Relaxed structures from a DFT study of the aqueous half-reaction [VOCl2(H2O)3]⁺ + H⁺ + e⁻ ⇌ [VCl2(OH)(H2O)3]⁺

They can include metastable forms and fragments. Learned potentials proposed many of the starting structures.

A dissolved species (2 Cl, 7 H, 4 O and 1 V atoms, charge +1, doublet), relaxed in B3LYP-D4 in a continuum of water:
14
pbc="F F F"
V 0.465 -0.353 0.482
Cl 0.058 -2.564 0.787
Cl 2.665 -0.67 0.094
O 0.448 0.204 2.089
O -1.597 0.122 0.444
O -0.063 -0.732 -1.517
O 0.691 1.548 -0.31
H -0.082 0.778 2.674
H -0.088 1.968 -0.715
H -2.088 -0.241 -0.313
H 0.207 -0.107 -2.212
H -2.116 -0.085 1.241
H 1.459 1.763 -0.868
H 0.042 -1.629 -1.877

A dissolved species (2 Cl, 5 H, 3 O and 1 V atoms, charge +1, doublet), relaxed in B3LYP-D4 in a continuum of water:
11
pbc="F F F"
V 0.104 -0.087 0.084
Cl 0.002 -1.916 1.335
Cl 1.951 1.064 -0.284
O 0.684 -1.291 -1.443
O -1.366 0.401 -0.596
O -0.073 0.969 1.811
H -0.793 0.743 2.429
H 0.158 -2.086 -1.646
H 0.942 -0.895 -2.295
H -0.017 1.942 1.784
H -1.593 1.156 -1.179

A dissolved species (2 Cl, 7 H, 4 O and 1 V atoms, charge +1, doublet), relaxed in B3LYP-D4 in a continuum of water:
14
pbc="F F F"
V 0.015 -0.075 -0.451
Cl 1.809 1.351 -0.205
Cl -1.968 -1.184 -0.112
O -0.381 0.614 1.529
O 1.045 -1.552 0.529
O 0.466 -0.727 -1.948
O -1.064 1.478 -1.121
H -0.909 0.051 2.121
H 0.359 0.963 2.055
H 1.684 -1.292 1.216
H 0.537 -2.3 0.89
H 1.184 -1.211 -2.399
H -2.035 1.49 -1.06
H -0.743 2.394 -1.044

A dissolved species with 12 outer waters (2 Cl, 31 H, 16 O and 1 V atoms, charge +1, doublet), relaxed in B3LYP-D4 in a continuum of water:
50
pbc="F F F"
V 1.149 -0.983 -0.973
Cl 2.801 0.699 -1.19
Cl -0.627 -2.327 -0.196
O 0.583 0.263 0.769
O 2.351 -1.887 0.324
O 1.53 -1.872 -2.327
O -0.14 0.164 -1.949
H 0.244 -0.207 1.587
H 1.316 0.824 1.07
H 2.915 -1.319 0.94
H 2.01 -2.637 0.906
H 1.145 -1.916 -3.358
H -1.037 -0.167 -2.275
H -0.241 1.157 -1.833
O 1.741 3.805 -1.224
H 1.842 4.24 -0.362
H 2.164 2.931 -1.112
O 1.665 -3.723 2.072
H 0.726 -3.962 2.028
H 1.744 -3.133 2.859
O 1.934 -1.711 3.948
H 2.019 -1.785 4.911
H 1.051 -1.3 3.775
O -1.767 1.846 0.735
H -0.914 1.359 0.733
H -2.407 1.161 0.433
O -2.532 -0.382 -2.838
H -3.006 -0.378 -1.979
H -2.665 0.524 -3.209
O -0.723 2.717 -1.69
H -1.176 2.621 -0.821
H 0.104 3.23 -1.516
O -0.427 -0.767 2.999
H -1.02 -0.018 3.278
H -1.013 -1.519 2.825
O 3.692 -0.599 2.166
H 3.122 -0.898 2.917
H 3.61 0.367 2.146
O 0.628 -1.974 -4.594
H -0.286 -1.64 -4.565
H 1.108 -1.367 -5.184
O -2.037 1.356 3.457
H -1.994 1.681 2.525
H -1.659 2.068 3.995
O -3.237 -0.36 -0.13
H -2.549 -1.032 0.044
H -4.031 -0.68 0.326
O -2.512 2.224 -3.746
H -1.888 2.541 -3.053
H -3.306 2.769 -3.641
